Relaxed structures from a DFT study of an N dangling bond (backed by two Si) near the interface of Si3N4 on the polar faces of Al0.25Ga0.75N

They can include metastable forms and reference structures, such as a clean host or a free molecule. Learned potentials proposed many of the starting structures, and made any amorphous part.

A reaction's end (Al20Ga55H22N146Si50, net moment 1 μB), relaxed in HSE06:
293
Lattice="11.4786 0 0 -0.4415 11.4701 0 -0.3003 -0.2072 23.7841" pbc="T T T"
H 7.296 10.318 0.022
N 10.199 1.203 0.475
N 0.04 6.634 0.535
N 9.174 4.411 0.679
N 6.992 1.982 0.802
N 3.832 2.717 0.833
N 0.751 3.525 0.837
N 6.09 5.029 0.765
N 2.124 8.902 0.847
N 10.564 9.684 0.829
N 4.306 11.078 0.772
N 8.306 7.375 0.921
N 5.245 8.044 0.916
N 1.637 0.418 0.959
N 3.101 5.809 0.964
N 7.472 10.423 1.008
Ga 8.744 2.5 1.244
Ga 10.141 7.86 1.335
Al 9.253 10.972 1.32
Ga 6.539 0.276 1.424
Ga 3.364 0.896 1.436
Al 0.406 1.681 1.357
Ga 5.688 3.193 1.398
Ga 10.953 4.875 1.394
Ga 7.835 5.576 1.442
Ga 1.789 7.053 1.375
Al 0.84 10.192 1.425
Ga 2.58 4.097 1.458
Al 4.765 6.27 1.455
Ga 6.989 8.633 1.546
Ga 3.902 9.331 1.497
N 9.229 10.939 3.237
N 0.359 1.758 3.273
N 8.794 2.517 3.253
N 10.965 4.849 3.308
N 10.103 7.843 3.295
N 0.862 10.078 3.332
N 6.528 0.206 3.372
N 3.495 0.957 3.383
N 5.663 3.323 3.357
N 2.576 4.056 3.405
N 7.827 5.549 3.366
N 4.828 6.33 3.375
N 1.734 7.115 3.372
N 3.899 9.323 3.422
N 6.95 8.615 3.454
Ga 1.688 0.449 3.916
Ga 10.099 1.244 3.942
Ga 6.999 2.015 3.927
Al 3.043 5.831 3.92
Ga 10.548 9.649 3.932
Ga 3.905 2.757 3.989
Ga 0.804 3.523 3.965
Ga 9.204 4.288 3.951
Al 6.09 5.057 3.975
Ga -0.032 6.609 3.993
Ga 8.332 7.343 3.979
Al 5.217 8.08 4.015
Al 2.14 8.855 3.998
Ga 7.455 10.436 3.971
Ga 4.346 11.145 4.036
N 3.001 5.844 5.848
N 1.696 0.462 5.891
N 10.098 1.228 5.895
N 6.99 1.959 5.901
N 3.897 2.751 5.93
N 0.776 3.545 5.92
N 9.254 4.301 5.901
N 6.109 5.043 5.86
N -0.03 6.559 5.943
N 8.337 7.361 5.915
N 5.194 8.13 5.895
N 2.166 8.853 5.899
N 10.537 9.652 5.883
N 7.424 10.456 5.922
N 4.37 11.13 5.986
Al 6.55 0.214 6.532
Ga 8.763 2.499 6.513
Ga 5.67 3.259 6.533
Ga 2.571 4.052 6.521
Al 10.984 4.802 6.524
Ga 7.875 5.558 6.498
Ga 4.775 6.321 6.515
Al 1.724 7.094 6.49
Ga 10.115 7.874 6.534
Ga 6.978 8.645 6.505
Al 3.897 9.365 6.524
Ga 0.833 10.147 6.548
Ga 9.213 10.917 6.544
Ga 3.455 0.965 6.563
Ga 0.387 1.738 6.556
N 6.539 0.217 8.437
N 10.993 4.79 8.42
N 7.829 5.553 8.434
N 1.729 7.095 8.381
N 6.948 8.626 8.45
N 3.925 9.329 8.414
N 3.425 1.001 8.525
N 0.419 1.7 8.527
N 8.759 2.502 8.455
N 5.634 3.284 8.491
N 2.614 4.008 8.482
N 4.829 6.315 8.475
N 10.107 7.911 8.475
N 0.848 10.19 8.52
N 9.213 10.915 8.496
Ga 9.201 4.31 9.03
Ga -0.036 6.604 9.024
Ga 8.316 7.359 9.017
Al 5.225 8.089 9.029
Ga 10.089 1.236 9.109
Ga 6.983 1.999 9.092
Al 3.9 2.758 9.102
Ga 0.846 3.515 9.129
Al 6.109 5.033 9.051
Ga 3.024 5.815 9.09
Ga 2.156 8.857 9.109
Ga 7.429 10.409 9.086
Ga 4.313 11.134 9.064
Al 1.719 0.453 9.166
Ga 10.561 9.693 9.191
N 6.13 5 10.945
N -0.016 6.643 10.948
N 8.344 7.381 10.925
N 5.213 8.085 10.917
N 3.905 2.765 11.002
N 9.198 4.313 10.954
N 2.966 5.842 11.037
N 7.432 10.411 11.05
N 4.268 11.047 11.005
N 1.688 0.451 11.088
N 10.069 1.295 11.053
N 7.04 1.981 11.064
N 0.822 3.496 11.125
N 2.18 8.807 11.078
N 10.559 9.754 11.21
Ga 10.973 4.866 11.522
Ga 6.467 0.168 11.594
Al 0.355 1.707 11.645
Al 8.788 2.579 11.579
Ga 5.671 3.229 11.63
Ga 7.863 5.619 11.582
Ga 4.784 6.271 11.557
Ga 10.099 7.899 11.604
Ga 6.984 8.594 11.566
Al 3.928 9.264 11.601
Ga 3.477 0.966 11.704
Al 1.671 7.072 11.676
Ga 2.605 4.057 11.779
Ga 9.133 11.027 11.754
Ga 0.944 10.117 11.866
H 0.24 1.505 13.223
H 3.707 1.12 13.286
N 6.097 0.025 13.427
N 8.945 2.946 13.387
N 10.806 5.2 13.448
N 8.082 5.766 13.495
N 5.011 6.103 13.454
N 1.39 7.158 13.548
N 9.988 7.812 13.496
N 6.977 8.274 13.453
N 4.055 8.688 13.555
N 5.569 3.14 13.734
N 2.948 4.281 13.656
N 9.022 0.004 13.809
N 1.571 9.833 13.816
H -0.01 4.534 13.873
Si 9.164 4.568 13.922
H 4.262 9.62 13.946
H 6.537 3.397 13.956
Si 8.393 7.409 14.008
Si 5.486 7.613 14.043
Si -0.216 6.841 14.115
Si 4.545 4.654 14.213
H 0.462 2.642 14.305
Si 2.381 8.348 14.315
H 9.319 10.981 14.36
Si 5.612 1.355 14.458
Si 6.956 11.194 14.49
Si 8.845 1.725 14.568
N 0.565 3.385 15.006
Si 2.179 3.909 15.125
Si 0.898 10.605 15.113
N 7.266 1.389 15.152
N 1.528 0.806 15.384
N 10.674 10.654 15.534
N 9.243 4.339 15.589
N 3.371 2.746 15.708
N 8.459 7.856 15.715
N 4.66 0.476 15.77
N 10.104 1.842 15.768
N 5.685 7.657 15.755
N 6.586 10.182 15.79
N 4.673 4.849 15.945
N -0.391 6.794 15.868
Si 10.634 3.458 16.024
N 2.805 8.049 16.006
Si -0.095 0.81 16.139
Si 3.026 1.186 16.146
H 7.052 4.122 16.243
H 9.098 5.134 16.194
N 1.934 5.257 16.253
Si 7.03 8.592 16.292
Si 9.801 7.587 16.75
Si 4.369 7.933 16.747
Si 4.528 3.355 16.844
N 1.281 10.022 16.751
Si 5.266 10.871 16.778
H 6.393 2.052 16.938
Si 0.483 5.755 17.008
Si 3.422 5.404 17.06
Si -0.368 10.202 17.153
Si 2.506 9.164 17.448
N 4.239 9.58 17.378
N 11.07 4.214 17.471
N 5.664 2.351 17.589
H 6.802 6.067 17.706
N 2.587 1.363 17.79
N 10.294 8.918 17.791
N -0.147 0.317 17.863
N 9.399 6.434 17.943
N 6.838 0.126 18.036
N 4.043 6.71 17.954
N 7.077 8.774 18.008
N 3.487 4.015 18.063
H 2.021 0.63 18.188
N 0.599 6.751 18.441
H 8.742 2.147 18.527
Si 7.928 5.999 18.653
Si 7.363 10.366 18.733
Si 2.671 2.736 18.799
Si 10.06 3.895 18.906
Si 5.895 1.281 19.017
N 9.648 2.213 18.98
N 8.353 4.435 19.201
Si 10.565 6.518 19.23
N 2.107 8.849 19.186
Si 10.362 0.689 19.278
N 8.972 10.677 19.355
Si 10.104 9.302 19.49
Si 6.498 8.129 19.57
Si 4.268 6.284 19.673
N 4.976 -0.062 19.817
N 1.299 3.035 19.829
Si 1.599 7.27 19.788
N 10.929 4.983 19.934
N 3.812 2.299 19.983
N 5.42 4.911 20.029
N 2.559 5.866 20.128
N 7.496 6.866 20.104
N 4.891 7.93 20.122
N 6.394 2.489 20.227
N 9.893 7.779 20.171
N 6.636 9.757 20.172
Si 7.102 4.059 20.296
N 2.135 0.323 20.362
N -0.029 9.894 20.439
Si 1.716 10.067 20.425
Si 1.123 4.663 20.47
Si 4.892 3.372 20.614
Si 3.768 0.736 20.657
Si 4.78 9.743 20.655
Si 1.126 1.604 20.908
N 10.987 0.939 21
H -0.386 10.706 20.955
Si 8.689 7.378 21.322
N 0.692 7.366 21.401
H 0.146 8.225 21.35
N 3.137 9.891 21.521
Si 7.26 10.094 21.77
N 8.373 0.278 22.023
N 7.345 4.326 22.035
N 0.77 4.831 22.184
N 9.542 6.032 22.215
N 8.198 8.745 22.179
H 7.567 0.827 22.339
N 4.065 0.943 22.334
N 4.506 3.646 22.27
N 5.529 10.151 22.256
Si 9.81 1.256 22.378
N 1.665 2.3 22.397
N 10.106 3.036 22.384
H 5.462 6.141 22.395
Si -0.17 6.241 22.494
Si 8.956 4.407 22.689
Si 5.761 4.752 22.794
Si 4.05 10.83 22.806
Si 3.42 2.415 22.896
Si 0.366 3.351 22.897
H 1.893 8.684 23.611
H 10.216 9.459 23.591
H 7.953 7.332 23.696
H 4.975 7.888 23.681
